Relaxed point defects in BiSbO4 (Pnna)

Each is one defect in a periodic cell, named by the atoms that it adds and removes. Nearby atoms may have rearranged, and its site needn't be the most stable one. Unless it was free, the lattice is the bulk crystal's, which may come from another functional.

O in place of one Sb atom (Bi16O65Sb15, charge -4, atomic moments summing to 0.9 μB), loosely relaxed in r2SCAN:
96
Lattice="11.2003 0 0 5.6002 0 -9.7818 0 11.7939 0" pbc="T T T"
O 8.193 4.438 -9.673
O 7.756 9.531 -9.659
O 13.357 9.526 -9.653
O 14.755 2.26 -9.64
O 6.028 7.129 -9.467
O 13.582 4.733 -9.314
O 11.797 6.999 -9.319
O 7.521 5.232 -8.773
Bi 9.959 5.712 -8.589
Bi 15.565 5.699 -8.576
Sb 11.854 8.84 -8.553
Sb 6.257 8.868 -8.561
Bi 15.405 0.128 -8.508
Bi 9.542 0.338 -8.547
Sb 13.249 2.956 -8.526
O 11.66 10.637 -7.831
O 6.041 10.672 -7.808
O 7.868 1.162 -7.651
O 13.454 1.16 -7.729
O 11.748 3.77 -7.491
O 10.326 8.083 -7.508
O 4.708 8.156 -7.496
O 5.898 3.976 -7.419
O 7.496 8.089 -7.236
O 13.109 8.152 -7.163
O 14.474 3.691 -7.122
O 9.085 4.064 -6.956
O 5.055 1.181 -6.876
O 10.668 1.264 -6.941
O 14.458 10.673 -6.864
O 8.85 10.592 -6.833
Bi 7.007 0.016 -6.198
Bi 7.158 5.471 -6.167
Sb 9.043 8.79 -6.155
Bi 12.494 11.741 -6.239
Sb 4.877 2.989 -6.101
Sb 10.47 3.039 -6.075
Sb 14.678 8.855 -6.128
Bi 12.705 5.864 -5.979
O 9.027 6.96 -5.408
O 3.371 7.029 -5.325
O 5.177 4.691 -5.14
O 10.918 4.713 -5.096
O 10.57 9.471 -5.05
O 6.486 2.286 -5.047
O 12.069 2.291 -5.044
O 4.957 9.51 -5
O 3.639 2.19 -4.79
O 9.256 2.173 -4.758
O 13.381 9.558 -4.757
O 7.795 9.447 -4.73
O 13.595 4.756 -4.385
O 6.176 6.955 -4.398
O 11.792 7.01 -4.368
O 7.985 4.679 -4.35
Sb 2.148 2.933 -3.667
Bi 4.313 5.921 -3.659
Bi 9.818 5.926 -3.722
Sb 6.29 8.757 -3.687
Sb 11.875 8.855 -3.686
Bi 9.679 11.655 -3.678
Sb 7.751 2.865 -3.635
Bi 4.131 11.673 -3.623
O 11.611 10.639 -2.965
O 2.278 1.116 -2.897
O 7.857 1.052 -2.879
O 6.059 10.566 -2.929
O 4.731 8.13 -2.562
O 10.354 8.144 -2.557
O 6.348 3.587 -2.484
O 3.569 3.639 -2.437
O 11.966 3.583 -2.435
O 9.124 3.595 -2.349
O 1.93 8.132 -2.306
O 7.547 8.107 -2.275
O 10.618 1.088 -2.208
O 5.151 1.077 -2.137
O 3.273 10.596 -1.995
O 8.829 10.591 -1.986
Bi 1.253 0.106 -1.278
Sb 4.95 2.864 -1.256
Bi 6.904 11.682 -1.288
Sb 10.538 2.85 -1.207
Bi 1.407 6.01 -1.244
Sb 3.483 8.83 -1.181
Sb 9.088 8.808 -1.171
Bi 7.121 5.886 -1.144
O 5.234 4.685 -0.492
O 10.778 4.694 -0.487
O 3.327 6.97 -0.468
O 8.976 6.988 -0.433
O 5.004 9.51 -0.16
O 0.505 1.827 -0.069
O 6.446 2.169 -0.087
O 10.548 9.618 -0.117
O 3.689 2.136 -0.028

Bi in place of one O atom (Bi17O63Sb16, charge +1), loosely relaxed in r2SCAN:
96
Lattice="11.2003 0 0 5.6002 0 -9.7818 0 11.7939 0" pbc="T T T"
O 11.879 2.23 -9.775
O 10.278 9.52 -9.516
O 15.863 9.533 -9.533
O 7.874 4.723 -9.416
O 13.478 4.742 -9.426
Bi 10.459 0.291 -9.3
O 11.679 7.03 -9.305
O 6.054 7.005 -9.188
Sb 13.291 2.977 -8.596
Bi 9.728 5.893 -8.648
Bi 15.31 5.874 -8.603
Sb 11.909 8.836 -8.569
Sb 7.641 3.004 -8.492
Sb 6.269 8.854 -8.504
Bi 15.357 0.065 -8.436
O 12.004 10.741 -8.061
O 13.488 1.203 -7.734
O 6.225 10.725 -7.742
O 13.491 8.21 -7.562
Bi 8.227 0.23 -7.46
O 7.87 8.259 -7.482
O 11.954 3.745 -7.356
O 14.713 3.705 -7.395
O 9.183 3.876 -7.372
O 6.217 3.897 -7.314
O 10.535 1.251 -7.158
O 10.731 8.117 -7.088
O 5.045 8.194 -7.085
O 5.171 1.266 -6.971
O 14.608 10.781 -6.689
O 9.579 10.637 -6.528
Bi 12.478 11.744 -6.261
Sb 10.509 3.016 -6.198
Sb 4.851 3.034 -6.116
Bi 12.479 5.99 -6.068
Sb 9.151 8.83 -6.054
Sb 14.668 8.868 -6.088
Bi 6.865 5.946 -6.03
O 3.223 7.046 -5.396
O 8.85 7.012 -5.386
Bi 6.283 11.664 -5.431
O 10.719 4.754 -5.277
O 5.037 4.775 -5.224
O 13.021 9.494 -5.111
O 9.118 2.238 -5.049
O 11.896 2.197 -4.967
O 7.477 9.551 -5.024
O 3.498 2.188 -4.913
O 6.291 2.248 -4.934
O 13.469 4.745 -4.57
O 4.68 9.484 -4.635
O 7.881 4.736 -4.534
O 10.218 9.333 -4.444
O 6.026 6.993 -4.313
O 11.695 6.979 -4.316
Sb 7.739 2.931 -3.77
Bi 9.947 11.709 -3.781
Sb 13.258 2.984 -3.733
Bi 9.717 5.891 -3.745
Bi 4.027 5.957 -3.704
Sb 6.284 8.787 -3.584
Sb 11.914 8.8 -3.597
Bi 3.966 0.024 -3.449
O 7.895 1.003 -3.228
O 11.856 10.684 -2.961
O 6.153 10.634 -2.887
O 2.223 1.23 -2.794
O 9.165 3.614 -2.564
O 3.554 3.711 -2.578
O 7.873 8.077 -2.622
O 2.326 8.208 -2.646
O 11.927 3.702 -2.46
O 6.436 3.637 -2.439
O 5.03 8.148 -2.174
O 10.637 1.122 -2.063
O 5.154 1.174 -2.078
O 10.754 8.087 -2.113
O 9.076 10.6 -2.082
O 3.378 10.785 -1.675
Bi 7.299 11.723 -1.456
Sb 10.485 2.938 -1.265
Sb 4.913 3.009 -1.334
Bi 1.26 0.045 -1.219
Bi 6.94 5.956 -1.191
Sb 9.135 8.789 -1.216
Bi 1.261 5.948 -1.119
Sb 3.471 8.85 -1.143
O 5.071 4.784 -0.499
O 3.2 7.036 -0.462
O 8.866 6.998 -0.471
O 10.637 4.737 -0.433
O 7.49 9.485 -0.303
O 1.814 9.485 -0.19
O 3.593 2.206 -0.096
O 9.061 2.198 -0.066
O 0.648 2.209 -0.033

Bi in place of one O atom (Bi17O63Sb16, charge +3), loosely relaxed in r2SCAN:
96
Lattice="11.2003 0 0 5.6002 0 -9.7818 0 11.7939 0" pbc="T T T"
O 6.264 2.181 -9.712
O 11.86 2.185 -9.69
O 10.304 9.486 -9.583
O 15.884 9.543 -9.613
O 7.884 4.744 -9.437
O 13.505 4.719 -9.429
O 6.025 7.017 -9.298
O 11.663 6.983 -9.289
Bi 10.101 11.588 -8.713
Bi 15.436 0.199 -8.622
Sb 7.703 3.007 -8.564
Sb 13.315 2.955 -8.601
Bi 9.681 5.948 -8.633
Bi 15.323 5.878 -8.642
Sb 6.28 8.836 -8.613
Sb 11.93 8.783 -8.603
O 6.255 10.711 -7.915
O 11.912 10.686 -7.904
O 13.554 1.154 -7.781
O 13.486 8.143 -7.59
O 7.838 8.157 -7.575
O 14.784 3.668 -7.435
O 9.26 3.808 -7.423
O 12.053 3.71 -7.296
O 6.336 3.842 -7.315
O 10.686 8.172 -7.171
O 5.086 8.259 -7.107
O 9.073 10.682 -7.056
O 5.234 1.247 -7.02
O 10.447 1.187 -6.867
O 14.769 10.732 -6.74
Bi 8.06 1.051 -6.4
Sb 10.608 3.061 -6.16
Sb 9.099 8.879 -6.209
Bi 12.701 11.786 -6.169
Sb 4.916 3 -6.143
Bi 12.518 5.946 -6.073
Sb 14.64 8.783 -6.143
Bi 6.9 5.953 -6.032
Bi 5.851 10.973 -5.837
O 3.249 6.999 -5.407
O 8.858 7.08 -5.422
O 5.067 4.747 -5.262
O 10.72 4.792 -5.28
O 13.062 9.541 -5.173
O 7.421 9.465 -5.137
O 6.426 2.28 -4.967
O 9.11 2.383 -4.989
O 3.549 2.189 -4.92
O 11.935 2.21 -4.908
O 4.676 9.398 -4.673
O 10.266 9.563 -4.739
O 13.475 4.747 -4.513
O 7.865 4.807 -4.445
O 11.656 7.066 -4.437
O 6.036 6.989 -4.335
Bi 9.711 6.007 -3.753
Sb 2.118 2.977 -3.689
Bi 4.085 5.893 -3.711
Sb 11.878 8.861 -3.7
Sb 7.697 3.032 -3.613
Sb 6.315 8.752 -3.56
Bi 9.904 11.763 -3.62
Bi 4.089 0.116 -3.441
O 7.965 1.184 -2.974
O 6.176 10.64 -2.985
O 11.817 10.705 -2.976
O 2.287 1.193 -2.827
O 7.898 8.081 -2.655
O 2.271 8.211 -2.724
O 3.597 3.673 -2.518
O 9.206 3.693 -2.509
O 11.996 3.665 -2.395
O 6.372 3.678 -2.335
O 10.651 8.151 -2.295
O 5.039 8.128 -2.199
O 10.721 1.123 -1.974
O 5.171 1.19 -2.009
O 8.982 10.643 -2.033
O 3.401 10.744 -1.789
Bi 7.109 11.791 -1.404
Sb 3.452 8.828 -1.252
Bi 1.381 0.004 -1.221
Sb 10.529 2.947 -1.243
Sb 4.881 2.963 -1.169
Bi 1.284 5.921 -1.181
Bi 6.917 5.892 -1.17
Sb 9.114 8.812 -1.233
O 3.213 7.027 -0.536
O 8.866 7.001 -0.509
O 5.071 4.749 -0.382
O 10.692 4.72 -0.405
O 1.852 9.492 -0.262
O 7.473 9.477 -0.276
O 9.089 2.18 -0.073
O 3.458 2.161 -0.04

Bi in place of one O atom (Bi17O63Sb16, charge +5), loosely relaxed in r2SCAN:
96
Lattice="11.2003 0 0 5.6002 0 -9.7818 0 11.7939 0" pbc="T T T"
O 9.162 2.21 -9.654
O 14.849 2.175 -9.702
O 7.879 9.591 -9.551
O 13.465 9.587 -9.619
O 13.607 4.738 -9.362
O 6.131 7.07 -9.412
O 11.771 7.065 -9.409
O 7.942 5.056 -9.346
Sb 7.658 3.257 -9.022
Bi 15.475 5.876 -8.658
Bi 9.947 6.028 -8.661
Sb 13.341 2.93 -8.634
Sb 6.266 8.845 -8.623
Sb 11.944 8.853 -8.627
Bi 9.702 11.367 -8.596
Bi 15.274 0.007 -8.471
O 11.614 10.665 -7.869
O 13.42 1.147 -7.764
O 6.041 10.629 -7.835
O 10.263 8.251 -7.65
O 4.651 8.198 -7.596
O 11.897 3.698 -7.537
O 6.495 3.301 -7.437
O 8.993 3.456 -7.274
O 14.688 3.644 -7.31
O 13.049 8.154 -7.17
O 7.443 8.172 -7.149
O 10.48 1.134 -6.863
O 5.07 1.087 -6.827
O 8.723 10.643 -6.807
O 14.447 10.667 -6.807
Bi 7.931 1.706 -6.485
Sb 10.704 2.981 -6.191
Sb 9.091 8.806 -6.155
Sb 14.631 8.81 -6.161
Bi 12.477 11.766 -6.18
Sb 4.814 2.889 -6.118
Bi 12.724 5.879 -6.079
Bi 7.089 5.92 -6.044
Bi 6.439 10.959 -5.791
O 5.172 4.69 -5.46
O 10.761 4.764 -5.448
O 3.4 6.999 -5.388
O 9.002 6.991 -5.421
O 5.055 9.426 -5.108
O 10.577 9.553 -5.112
O 12.097 2.218 -5.043
O 6.482 2.307 -4.984
O 9.185 2.353 -4.842
O 3.661 2.255 -4.669
O 7.74 9.436 -4.738
O 13.411 9.54 -4.75
O 13.568 4.716 -4.455
O 11.803 7.008 -4.457
O 7.959 4.766 -4.417
O 6.187 6.961 -4.386
Bi 4.289 5.782 -3.783
Bi 9.915 5.876 -3.775
Sb 11.862 8.844 -3.741
Bi 3.99 0.068 -3.553
Sb 2.078 2.963 -3.615
Bi 9.702 11.719 -3.628
Sb 7.678 3.044 -3.524
Sb 6.267 8.738 -3.547
O 6.034 10.626 -3.011
O 11.616 10.675 -3.04
O 7.842 1.197 -2.895
O 2.187 1.145 -2.848
O 10.298 8.149 -2.679
O 6.12 3.738 -2.601
O 11.74 3.692 -2.631
O 4.646 8.143 -2.631
O 8.989 3.767 -2.255
O 3.329 3.68 -2.215
O 7.503 8.127 -2.196
O 1.837 8.257 -2.237
O 10.609 1.145 -2.086
O 5.019 1.158 -2.017
O 8.816 10.625 -2.029
O 3.206 10.71 -1.911
Bi 6.907 11.779 -1.353
Sb 10.48 2.94 -1.273
Bi 1.44 6.099 -1.292
Bi 1.195 11.696 -1.315
Sb 4.894 2.964 -1.217
Bi 7.105 5.847 -1.195
Sb 9.125 8.841 -1.229
Sb 3.46 8.891 -1.245
O 9.007 6.997 -0.506
O 3.36 7.081 -0.507
O 5.152 4.749 -0.439
O 10.931 4.613 -0.32
O 10.668 9.613 -0.253
O 0.847 2.149 -0.226
O 6.452 2.243 -0.194
O 5.008 9.646 -0.184

Bi in place of one O atom (Bi17O63Sb16, charge -1), loosely relaxed in r2SCAN:
96
Lattice="11.2003 0 0 5.6002 0 -9.7818 0 11.7939 0" pbc="T T T"
O 9.394 2.278 -9.722
O 7.561 9.515 -9.695
O 10.404 9.519 -9.679
O 15.997 9.535 -9.727
O 14.914 2.28 -9.608
O 13.559 4.758 -9.382
O 11.738 7.032 -9.378
O 7.949 4.743 -9.348
O 6.078 6.985 -9.334
Bi 10.391 0.11 -9.096
Sb 13.312 2.97 -8.616
Bi 9.884 5.823 -8.644
Bi 15.449 5.799 -8.623
Sb 7.679 2.996 -8.491
Sb 6.195 8.756 -8.495
Sb 11.879 8.8 -8.53
Bi 15.345 11.772 -8.422
Bi 7.724 0.044 -7.9
O 13.418 1.132 -7.838
O 11.764 10.594 -7.763
O 11.796 3.728 -7.588
O 6.029 3.912 -7.56
O 5.929 10.442 -7.541
O 4.798 8.002 -7.28
O 10.498 8.015 -7.284
O 7.607 8.052 -7.272
O 13.271 8.123 -7.311
O 14.503 3.717 -7.198
O 9.073 3.865 -7.188
O 10.656 1.2 -7.026
O 5.084 1.235 -6.931
O 9.128 10.522 -6.934
O 14.472 10.691 -6.78
Bi 12.484 0.037 -6.187
Sb 10.542 3.003 -6.202
Sb 4.852 3.059 -6.185
Bi 12.654 5.919 -6.077
Sb 9.062 8.823 -6.106
Sb 14.66 8.846 -6.067
Bi 7.015 5.932 -6.032
O 10.809 4.789 -5.37
Bi 6.557 0.154 -5.303
O 5.083 4.817 -5.331
O 8.88 7.065 -5.251
O 6.523 2.442 -5.211
O 3.253 7.073 -5.244
O 12.113 2.305 -5.144
O 13.216 9.571 -4.869
O 3.681 2.267 -4.784
O 9.337 2.33 -4.796
O 4.789 9.515 -4.781
O 10.412 9.516 -4.813
O 7.593 9.61 -4.84
O 13.542 4.782 -4.466
O 11.723 7.038 -4.457
O 7.976 4.801 -4.442
O 6.08 7.037 -4.405
Sb 7.762 2.992 -3.751
Sb 13.307 2.983 -3.721
Bi 4.202 5.9 -3.688
Bi 9.892 5.877 -3.744
Bi 9.797 11.675 -3.734
Sb 6.251 8.821 -3.59
Sb 11.872 8.821 -3.64
Bi 4.038 11.708 -3.569
O 7.731 1.038 -3.295
O 2.182 1.176 -2.92
O 11.664 10.639 -2.907
O 6.229 3.689 -2.698
O 11.776 3.685 -2.669
O 6.009 10.584 -2.746
O 3.416 3.702 -2.392
O 2.04 8.136 -2.392
O 4.82 8.104 -2.369
O 7.646 8.069 -2.41
O 10.471 8.068 -2.415
O 8.969 3.608 -2.316
O 5.12 1.17 -2.141
O 8.9 10.558 -2.125
O 10.536 1.104 -2.049
O 3.258 10.692 -1.79
Bi 1.253 0.082 -1.308
Bi 7.085 0.051 -1.331
Sb 10.506 2.94 -1.285
Sb 4.944 2.984 -1.343
Bi 1.434 5.871 -1.153
Bi 7.075 5.909 -1.202
Sb 9.071 8.819 -1.211
Sb 3.427 8.839 -1.134
O 5.144 4.803 -0.582
O 10.707 4.768 -0.549
O 3.26 7.041 -0.371
O 8.9 7.04 -0.399
O 0.862 2.286 -0.285
O 6.568 2.347 -0.301
O 7.614 9.577 -0.035

Bi in place of one O atom (Bi17O63Sb16, charge -3), loosely relaxed in r2SCAN:
96
Lattice="11.2003 0 0 5.6002 0 -9.7818 0 11.7939 0" pbc="T T T"
O 9.368 2.289 -9.704
O 10.362 9.506 -9.652
O 15.949 9.493 -9.699
O 14.893 2.307 -9.631
O 13.526 4.765 -9.373
O 6.052 6.979 -9.383
O 11.716 7.033 -9.377
O 7.942 4.779 -9.334
Bi 10.2 0.097 -8.904
Sb 13.318 2.968 -8.587
Bi 15.416 5.83 -8.64
Bi 9.846 5.867 -8.633
Sb 7.667 3.017 -8.51
Sb 6.221 8.729 -8.527
Sb 11.88 8.806 -8.54
Bi 15.4 11.777 -8.459
Bi 7.4 0.182 -7.911
O 13.402 1.13 -7.846
O 11.759 10.567 -7.707
O 11.798 3.715 -7.551
O 6.066 3.944 -7.509
O 5.89 10.303 -7.495
O 7.686 7.95 -7.407
O 13.333 8.09 -7.4
O 10.568 7.983 -7.258
O 14.528 3.736 -7.196
O 9.083 3.858 -7.191
O 4.856 7.919 -7.249
O 9.018 10.439 -7.11
O 5.005 1.298 -6.991
O 10.637 1.171 -6.929
O 14.497 10.662 -6.811
Bi 12.548 0.013 -6.158
Sb 4.887 3.03 -6.166
Sb 10.531 3.001 -6.171
Sb 9.069 8.802 -6.172
Bi 12.631 5.915 -6.088
Sb 14.677 8.821 -6.106
Bi 6.979 5.929 -6.047
O 10.791 4.791 -5.356
O 5.082 4.793 -5.301
O 3.241 7.048 -5.274
O 8.884 7.042 -5.313
Bi 7.007 0.012 -5.081
O 12.117 2.324 -5.143
O 6.55 2.417 -5.123
O 7.481 9.442 -4.985
O 13.152 9.532 -4.984
O 3.699 2.285 -4.771
O 10.345 9.524 -4.811
O 9.323 2.375 -4.736
O 4.702 9.457 -4.705
O 13.532 4.779 -4.476
O 11.704 7.044 -4.478
O 7.95 4.837 -4.432
O 6.05 7.001 -4.393
Bi 9.8 0.002 -3.818
Sb 13.309 2.981 -3.717
Sb 7.741 3.055 -3.673
Bi 4.173 5.89 -3.688
Bi 9.863 5.904 -3.742
Sb 11.866 8.831 -3.665
Bi 4.211 11.747 -3.705
Sb 6.232 8.784 -3.596
O 2.231 1.179 -2.992
O 7.858 1.289 -2.861
O 11.696 10.572 -2.862
O 11.779 3.718 -2.686
O 6.072 10.552 -2.742
O 6.206 3.77 -2.637
O 2.101 8.096 -2.493
O 7.694 8.061 -2.484
O 3.414 3.71 -2.376
O 10.491 8.06 -2.413
O 9.009 3.773 -2.319
O 4.886 8.058 -2.313
O 5.132 1.18 -2.128
O 8.903 10.612 -2.116
O 10.576 1.146 -2.001
O 3.333 10.661 -1.913
Bi 1.329 0.077 -1.365
Sb 4.939 2.981 -1.309
Sb 10.505 2.967 -1.291
Sb 9.071 8.847 -1.251
Bi 7.038 0.041 -1.233
Bi 1.428 5.862 -1.176
Bi 7.041 5.912 -1.198
Sb 3.43 8.848 -1.183
O 5.122 4.799 -0.531
O 10.717 4.787 -0.533
O 3.252 7.045 -0.404
O 8.878 7.05 -0.435
O 6.543 2.344 -0.254
O 0.898 2.395 -0.316
O 7.569 9.551 -0.083
O 1.907 9.499 -0.039

Bi in place of one O atom (Bi17O63Sb16, charge +2, atomic moments summing to 0.8 μB), loosely relaxed in r2SCAN:
96
Lattice="11.2003 0 0 5.6002 0 -9.7818 0 11.7939 0" pbc="T T T"
O 6.211 2.197 -9.704
O 11.828 2.234 -9.651
O 10.29 9.49 -9.567
O 15.887 9.55 -9.584
O 13.472 4.748 -9.403
O 7.851 4.765 -9.411
O 6.015 7.023 -9.279
O 11.655 7.009 -9.301
Bi 10.167 11.714 -8.871
Bi 15.433 0.205 -8.602
Sb 7.701 3.003 -8.576
Sb 13.317 2.969 -8.596
Bi 15.308 5.886 -8.632
Bi 9.683 5.951 -8.635
Sb 6.281 8.84 -8.579
Sb 11.923 8.802 -8.58
O 6.286 10.716 -7.866
O 11.931 10.669 -7.885
O 13.554 1.155 -7.803
O 7.841 8.143 -7.565
O 13.491 8.146 -7.588
O 14.834 3.658 -7.48
O 9.341 3.784 -7.494
O 12.12 3.693 -7.213
O 6.369 3.835 -7.24
O 10.703 8.114 -7.151
O 5.082 8.24 -7.092
O 5.219 1.253 -7.018
O 9.217 10.609 -7.05
O 10.59 1.177 -6.891
Bi 8.188 0.831 -6.672
O 14.777 10.74 -6.738
Bi 12.671 -0.001 -6.195
Sb 10.601 3.05 -6.153
Sb 9.115 8.855 -6.191
Sb 4.915 2.993 -6.117
Bi 12.494 5.97 -6.063
Sb 14.643 8.806 -6.141
Bi 6.863 5.946 -6.034
Bi 5.867 11.058 -5.784
O 3.234 7.017 -5.403
O 8.843 7.062 -5.414
O 5.021 4.772 -5.271
O 10.69 4.797 -5.289
O 13.059 9.533 -5.154
O 9.033 2.324 -5.121
O 7.415 9.474 -5.127
O 3.461 2.191 -4.981
O 6.276 2.239 -4.852
O 11.854 2.219 -4.819
O 4.675 9.407 -4.66
O 10.265 9.525 -4.69
O 7.849 4.775 -4.477
O 13.443 4.768 -4.501
O 11.647 7.05 -4.399
O 6.033 6.984 -4.309
Bi 9.685 5.972 -3.755
Sb 7.68 2.978 -3.681
Sb 13.303 2.986 -3.694
Bi 4.059 5.911 -3.707
Sb 11.879 8.855 -3.674
Sb 6.312 8.759 -3.557
Bi 9.91 11.765 -3.625
Bi 4.086 0.142 -3.431
O 7.982 1.156 -2.997
O 6.174 10.641 -2.957
O 11.821 10.7 -2.951
O 2.289 1.21 -2.809
O 2.277 8.211 -2.706
O 9.253 3.637 -2.623
O 3.648 3.668 -2.595
O 7.898 8.091 -2.641
O 6.447 3.665 -2.303
O 12.036 3.678 -2.346
O 10.667 8.137 -2.252
O 5.036 8.134 -2.188
O 10.725 1.119 -1.983
O 5.195 1.198 -2.005
O 9.001 10.639 -2.029
O 3.398 10.757 -1.775
Bi 7.132 11.782 -1.388
Sb 10.515 2.948 -1.263
Bi 1.378 0.009 -1.205
Sb 4.904 2.987 -1.2
Bi 1.262 5.944 -1.167
Bi 6.912 5.918 -1.176
Sb 3.454 8.837 -1.232
Sb 9.123 8.818 -1.217
O 3.199 7.038 -0.521
O 8.856 7.011 -0.496
O 10.642 4.741 -0.439
O 5.046 4.792 -0.438
O 7.475 9.488 -0.27
O 1.839 9.492 -0.25
O 3.45 2.201 -0.124
O 9.051 2.194 -0.113

Bi in place of one O atom (Bi17O63Sb16, charge +4, atomic moments summing to 0.8 μB), loosely relaxed in r2SCAN:
96
Lattice="11.2003 0 0 5.6002 0 -9.7818 0 11.7939 0" pbc="T T T"
O 9.278 2.194 -9.714
O 14.876 2.205 -9.682
O 7.866 9.583 -9.55
O 13.447 9.58 -9.616
O 7.962 4.886 -9.407
O 6.156 7.036 -9.38
O 11.757 7.051 -9.4
O 13.598 4.753 -9.35
Sb 7.686 3.085 -8.954
Bi 15.476 5.869 -8.655
Bi 9.913 5.978 -8.682
Sb 13.342 2.94 -8.629
Sb 6.263 8.829 -8.619
Sb 11.924 8.84 -8.627
Bi 9.688 11.37 -8.602
Bi 15.287 0.028 -8.467
O 11.599 10.661 -7.877
O 13.419 1.143 -7.778
O 6.04 10.62 -7.835
O 4.643 8.195 -7.596
O 10.257 8.227 -7.646
O 11.883 3.683 -7.535
O 6.412 3.469 -7.343
O 14.658 3.657 -7.282
O 13.041 8.168 -7.166
O 9.04 3.519 -7.144
O 7.439 8.167 -7.147
O 5.101 1.112 -6.855
O 10.473 1.135 -6.855
O 8.716 10.632 -6.816
O 14.452 10.678 -6.809
Bi 7.931 1.717 -6.493
Sb 10.704 2.987 -6.153
Sb 9.086 8.792 -6.159
Sb 14.628 8.82 -6.161
Bi 12.465 11.768 -6.192
Sb 4.835 2.922 -6.123
Bi 12.723 5.883 -6.083
Bi 7.055 5.876 -6.037
Bi 6.452 10.969 -5.797
O 5.144 4.714 -5.391
O 10.821 4.762 -5.388
O 3.391 7.015 -5.382
O 8.995 6.981 -5.425
O 5.056 9.425 -5.111
O 10.579 9.545 -5.126
O 12.117 2.205 -5.048
O 6.468 2.309 -4.951
O 9.223 2.337 -4.778
O 3.66 2.237 -4.704
O 7.74 9.435 -4.74
O 13.41 9.55 -4.749
O 13.575 4.724 -4.469
O 11.799 7.02 -4.46
O 7.973 4.756 -4.434
O 6.184 6.955 -4.358
Bi 9.911 5.894 -3.775
Bi 4.259 5.809 -3.746
Sb 11.858 8.851 -3.739
Bi 3.99 0.058 -3.562
Sb 2.099 2.968 -3.633
Sb 6.261 8.738 -3.55
Bi 9.675 11.726 -3.64
Sb 7.69 3.034 -3.534
O 11.61 10.689 -3.059
O 6.039 10.625 -3.017
O 7.85 1.193 -2.873
O 2.203 1.156 -2.844
O 11.753 3.698 -2.652
O 10.278 8.171 -2.689
O 6.153 3.767 -2.605
O 4.637 8.158 -2.622
O 3.377 3.692 -2.281
O 8.977 3.774 -2.255
O 7.496 8.14 -2.191
O 1.824 8.246 -2.24
O 5.068 1.174 -2.089
O 10.595 1.153 -2.121
O 8.818 10.639 -2.009
O 3.204 10.712 -1.903
Sb 4.925 2.97 -1.251
Sb 10.476 2.953 -1.297
Bi 1.426 6.007 -1.261
Bi 1.18 11.716 -1.333
Bi 6.897 11.782 -1.348
Bi 7.109 5.851 -1.194
Sb 9.117 8.848 -1.223
Sb 3.433 8.878 -1.242
O 5.171 4.761 -0.464
O 9.007 7.012 -0.491
O 3.337 7.06 -0.501
O 10.865 4.664 -0.389
O 0.823 2.166 -0.308
O 6.504 2.263 -0.235
O 4.984 9.63 -0.179
O 10.668 9.596 -0.249

Bi in place of one O atom (Bi17O63Sb16, charge -2, atomic moments summing to 0.8 μB), loosely relaxed in r2SCAN:
96
Lattice="11.2003 0 0 5.6002 0 -9.7818 0 11.7939 0" pbc="T T T"
O 9.371 2.278 -9.721
O 10.372 9.51 -9.662
O 15.958 9.513 -9.713
O 14.886 2.286 -9.637
O 7.941 4.759 -9.353
O 13.538 4.761 -9.378
O 6.054 6.984 -9.363
O 11.72 7.031 -9.378
Bi 10.298 0.094 -9.004
Sb 13.317 2.969 -8.598
Bi 15.421 5.822 -8.631
Bi 9.851 5.852 -8.641
Sb 7.674 3.008 -8.503
Sb 6.208 8.748 -8.525
Sb 11.878 8.8 -8.539
Bi 15.363 11.786 -8.422
Bi 7.572 0.134 -7.843
O 13.416 1.132 -7.831
O 11.774 10.583 -7.745
O 5.919 10.394 -7.555
O 11.812 3.718 -7.549
O 6.064 3.938 -7.516
O 7.659 7.997 -7.372
O 13.32 8.106 -7.38
O 4.847 7.975 -7.252
O 10.549 7.997 -7.263
O 14.536 3.721 -7.207
O 9.09 3.867 -7.197
O 9.078 10.459 -7.077
O 10.643 1.183 -6.975
O 5.079 1.273 -6.989
O 14.488 10.68 -6.789
Bi 12.514 0.018 -6.168
Sb 4.883 3.028 -6.175
Sb 10.535 3.001 -6.181
Sb 9.062 8.81 -6.154
Bi 12.632 5.916 -6.087
Sb 14.667 8.831 -6.09
Bi 6.979 5.931 -6.045
O 10.8 4.786 -5.351
O 5.081 4.787 -5.303
O 3.244 7.054 -5.272
O 8.88 7.05 -5.302
Bi 6.862 0.07 -5.072
O 12.102 2.3 -5.125
O 6.541 2.418 -5.142
O 13.162 9.549 -4.957
O 7.511 9.489 -4.943
O 3.681 2.257 -4.791
O 9.321 2.359 -4.762
O 10.358 9.526 -4.814
O 4.722 9.478 -4.721
O 13.532 4.772 -4.481
O 11.705 7.047 -4.475
O 7.957 4.832 -4.441
O 6.052 7.009 -4.396
Bi 9.791 11.754 -3.774
Sb 7.753 3.048 -3.699
Sb 13.309 2.977 -3.718
Bi 4.175 5.888 -3.69
Bi 9.868 5.905 -3.748
Sb 11.862 8.833 -3.664
Sb 6.234 8.79 -3.594
Bi 4.127 11.743 -3.646
O 7.807 1.208 -3.005
O 2.219 1.178 -2.941
O 11.68 10.615 -2.902
O 11.794 3.702 -2.658
O 6.064 10.565 -2.749
O 6.225 3.746 -2.647
O 2.082 8.124 -2.473
O 7.681 8.059 -2.467
O 3.429 3.704 -2.399
O 10.488 8.07 -2.413
O 9.005 3.722 -2.321
O 4.863 8.077 -2.325
O 5.131 1.174 -2.133
O 8.897 10.59 -2.126
O 10.562 1.132 -2.034
O 3.303 10.686 -1.854
Bi 1.296 0.069 -1.329
Sb 4.943 2.98 -1.322
Sb 10.505 2.955 -1.285
Bi 7.055 0.032 -1.247
Bi 1.418 5.871 -1.169
Bi 7.048 5.909 -1.201
Sb 3.424 8.845 -1.168
Sb 9.067 8.833 -1.239
O 5.128 4.796 -0.544
O 10.715 4.771 -0.522
O 3.245 7.045 -0.398
O 8.886 7.043 -0.427
O 0.861 2.323 -0.28
O 6.545 2.337 -0.26
O 7.576 9.557 -0.077
O 1.913 9.505 -0.014
